Relaxed structures: P-6m2 WC(10-10) on P212121 As2O5(100)

9 cells of WC(10-10) on 1 of As2O5(100), with [0001] along [010]; the film is strained by −0.2% and −0.7% in the plane and +0.3% along its normal. The learned potential PET-MAD placed the film on the substrate, for up to three pairs of terminations. DFT then relaxed up to 6 Å on each side of the interface, with the rest of the substrate held and the rest of the film rigid, and the same atoms of each slab alone.

The slab of P212121 As2O5(100) alone (32 As and 80 O atoms), relaxed in r2SCAN+rVV10:
112
Lattice="8.477 0 0 0 8.6553 0 0 0 33.6" pbc="T T F"
O 7.435 2.002 6.745
As 2.834 0.745 6.94
O 1.712 1.996 7.544
O 4.303 1.399 7.778
As 0.009 1.765 7.929
O 2.445 8.08 8.084
O 0.004 0.091 8.438
O 4.939 3.959 8.928
O 6.372 4.115 8.903
O 5.036 6.598 9.027
As 4.605 2.241 9.223
O 0.029 2.788 9.313
As 1.27 7.916 9.401
O 6.098 1.767 9.834
O 2.282 6.561 10.018
O 8.32 7.013 10.001
O 3.285 2.226 10.268
As 4.028 6.773 10.258
As 7.109 3.267 10.388
O 1.482 0.466 10.59
O 4.093 8.481 10.658
O 8.382 4.468 11.023
As 8.205 6.095 11.446
O 5.803 3.841 11.477
As 2.973 0.867 11.559
O 7.619 2.04 11.604
O 4.104 5.807 11.685
O 6.595 6.437 11.859
O 1.949 2.167 12.357
O 4.442 1.444 12.462
O 0.915 6.415 12.583
As 5.521 5.169 12.669
As 0.323 1.861 12.766
O 2.675 8.29 12.825
O 0.039 0.206 13.025
O 4.277 4.122 13.509
O 6.922 4.696 13.718
As 4.519 2.456 13.808
As 1.291 7.803 13.836
O 5.162 6.545 13.894
O 0.182 2.88 14.078
O 6.151 2.177 14.227
O 2.326 6.505 14.624
O 8.294 7.207 14.774
O 3.315 2.217 14.958
As 7.186 3.476 15.016
As 3.958 6.784 15.044
O 1.555 0.368 15.134
O 4.2 8.449 15.343
O 8.438 4.534 15.826
O 5.794 3.959 16.035
As 8.197 6.199 16.125
As 2.948 0.852 16.154
O 7.553 2.111 16.211
O 4.056 5.776 16.395
O 6.565 6.478 16.545
O 1.912 2.151 16.942
O 4.421 1.448 17.092
As 5.529 5.18 17.333
O 0.924 6.438 17.276
As 0.28 1.872 17.362
O 2.683 8.287 17.452
O 0.039 0.206 17.661
O 4.277 4.122 18.144
As 4.519 2.456 18.443
O 6.922 4.696 18.353
O 5.162 6.545 18.529
As 1.291 7.803 18.471
O 0.182 2.88 18.713
O 6.151 2.177 18.863
O 2.326 6.505 19.26
O 8.294 7.207 19.41
O 3.315 2.217 19.593
As 7.186 3.476 19.651
As 3.958 6.784 19.679
O 1.555 0.368 19.769
O 4.2 8.449 19.978
O 8.432 4.535 20.454
O 5.777 3.941 20.648
As 8.149 6.192 20.741
As 2.969 0.874 20.792
O 7.536 2.106 20.884
O 3.997 5.734 21
O 6.519 6.45 21.105
O 1.857 2.168 21.533
O 4.398 1.502 21.73
As 5.441 5.143 21.942
O 0.872 6.384 21.925
As 0.269 1.803 21.989
O 2.699 8.294 22.08
O 0.077 0.17 22.387
O 4.335 4.046 22.863
O 6.955 4.76 22.879
O 5.193 6.512 23.109
As 1.363 7.681 23.078
As 4.422 2.312 23.263
O 0.134 2.695 23.45
O 6.196 2.19 23.49
O 2.48 6.516 23.885
As 7.187 3.588 24.085
O 2.21 1.604 24.203
O 0.033 7.259 24.231
As 4.109 6.916 24.348
O 1.99 0.425 24.558
O 4.4 8.441 24.813
O 0.022 4.477 24.961
O 6.082 3.725 25.447
As 0.015 6.121 25.546
O 4.246 5.714 25.601
O 6.789 6.359 25.903
As 5.649 5.13 26.515
O 1.044 6.345 26.751
